Relaxed structures: Im-3m Mo(110) on Pm-3m LuPd(110)

9 cells of Mo(110) on 4 of LuPd(110), with [1-11] along [1-12]; the film is strained by +1.7% and +1.7% in the plane and −1.2% along its normal. The learned potential PET-MAD placed the film on the substrate, for up to three pairs of terminations. DFT then relaxed up to 6 Å on each side of the interface, with the rest of the substrate held and the rest of the film rigid, and the same atoms of each slab alone.

The interface (Lu20Mo54Pd20), relaxed in r2SCAN+rVV10:
94
Lattice="6.791 4.802 0 -6.791 4.802 0 0 0 36" pbc="T T F"
Lu -3.398 4.789 6.558
Lu -0.002 4.789 6.558
Lu 3.393 4.789 6.558
Lu -0.002 9.591 6.558
Pd -1.699 2.385 6.821
Pd 1.697 2.385 6.821
Pd -1.699 7.187 6.821
Pd 1.697 7.187 6.821
Pd -5.093 4.794 8.897
Pd -1.698 4.794 8.897
Pd 1.698 4.794 8.897
Pd 5.093 4.794 8.897
Lu -0.001 2.394 9.041
Lu -3.397 7.196 9.041
Lu -0.001 7.196 9.041
Lu 3.394 7.196 9.041
Lu 0 0 11.393
Pd -1.698 2.401 11.393
Pd 1.698 2.401 11.393
Lu -3.396 4.802 11.393
Lu 0 4.802 11.393
Lu 3.396 4.802 11.393
Pd -1.698 7.203 11.393
Pd 1.698 7.203 11.393
Pd -5.092 4.797 13.714
Pd -1.701 4.823 13.71
Lu -0.008 2.406 13.784
Lu 3.4 2.408 13.8
Pd 1.678 4.838 13.755
Pd 5.11 4.779 13.761
Lu 0.001 7.211 13.81
Lu 3.387 7.205 13.807
Pd -1.635 2.162 16.085
Pd 1.621 2.647 16.055
Lu 3.388 4.804 16.127
Lu -6.637 4.725 16.17
Lu -3.388 4.807 16.15
Lu -0.15 4.9 16.165
Pd 1.796 7.125 16.281
Pd -1.794 7.299 16.254
Mo 1.572 1.811 18.563
Mo -1.525 3.087 18.568
Mo 0.024 7.245 18.615
Mo 3.822 3.449 18.702
Mo -4.629 4.079 18.666
Mo 0.933 4.537 18.703
Mo 5.918 5.165 18.716
Mo -2.116 5.611 18.656
Mo 3.041 6.242 18.693
Mo 0.028 2.449 20.778
Mo -2.981 3.531 20.797
Mo 2.287 4.029 20.79
Mo -6.022 4.577 20.791
Mo -0.714 5.117 20.788
Mo 4.557 5.667 20.795
Mo -3.756 6.163 20.797
Mo 1.534 6.721 20.794
Mo -1.484 7.774 20.795
Mo 1.533 1.911 22.969
Mo -1.479 2.983 22.969
Mo 3.809 3.511 22.981
Mo -4.498 4.043 22.977
Mo 0.785 4.576 22.979
Mo 6.058 5.12 22.98
Mo -2.24 5.652 22.977
Mo 3.034 6.184 22.981
Mo 0.027 7.248 22.98
Mo 0.026 2.447 25.178
Mo -2.992 3.514 25.178
Mo 2.29 4.048 25.178
Mo -6.01 4.581 25.178
Mo -0.729 5.115 25.178
Mo 4.553 5.648 25.178
Mo -3.747 6.182 25.178
Mo 1.535 6.715 25.178
Mo -1.483 7.783 25.178
Mo 1.539 1.913 27.382
Mo -1.48 2.98 27.382
Mo 3.802 3.514 27.382
Mo -4.498 4.047 27.382
Mo 0.784 4.581 27.382
Mo 6.066 5.114 27.382
Mo -2.234 5.648 27.382
Mo 3.048 6.181 27.382
Mo 0.03 7.249 27.382
Mo 0.029 2.445 29.453
Mo -2.99 3.512 29.453
Mo 2.292 4.045 29.453
Mo -6.008 4.579 29.453
Mo -0.726 5.112 29.453
Mo 4.556 5.646 29.453
Mo -3.744 6.179 29.453
Mo 1.538 6.713 29.453
Mo -1.481 7.78 29.453

The strained slab of Im-3m Mo(110) alone (Mo54), relaxed in r2SCAN+rVV10:
54
Lattice="6.791 4.802 0 -6.791 4.802 0 0 0 24" pbc="T T F"
Mo 1.526 1.924 6.616
Mo -1.492 2.994 6.615
Mo 3.79 3.527 6.615
Mo -4.511 4.06 6.616
Mo 0.772 4.592 6.616
Mo 6.053 5.125 6.616
Mo -2.247 5.658 6.615
Mo 3.034 6.191 6.616
Mo 0.017 7.261 6.616
Mo 0.016 2.458 8.685
Mo -3.002 3.525 8.685
Mo 2.28 4.059 8.685
Mo -6.02 4.593 8.685
Mo -0.738 5.126 8.685
Mo 4.543 5.66 8.685
Mo -3.757 6.193 8.685
Mo 1.525 6.727 8.684
Mo -1.493 7.794 8.685
Mo 1.525 1.925 10.879
Mo -1.493 2.992 10.878
Mo 3.789 3.526 10.878
Mo -4.511 4.059 10.879
Mo 0.771 4.593 10.878
Mo 6.052 5.126 10.878
Mo -2.248 5.659 10.878
Mo 3.034 6.193 10.878
Mo 0.016 7.26 10.879
Mo 0.015 2.459 13.092
Mo -3.003 3.526 13.092
Mo 2.279 4.059 13.092
Mo -6.021 4.593 13.092
Mo -0.739 5.127 13.092
Mo 4.542 5.66 13.092
Mo -3.758 6.194 13.092
Mo 1.524 6.727 13.092
Mo -1.494 7.794 13.092
Mo 1.528 1.925 15.296
Mo -1.49 2.992 15.296
Mo 3.791 3.526 15.296
Mo -4.509 4.059 15.296
Mo 0.773 4.593 15.296
Mo 6.055 5.126 15.296
Mo -2.245 5.66 15.296
Mo 3.037 6.193 15.296
Mo 0.019 7.261 15.296
Mo 0.018 2.456 17.367
Mo -3.001 3.523 17.367
Mo 2.281 4.057 17.367
Mo -6.019 4.591 17.367
Mo -0.737 5.124 17.367
Mo 4.545 5.658 17.367
Mo -3.755 6.191 17.367
Mo 1.527 6.725 17.367
Mo -1.491 7.792 17.367
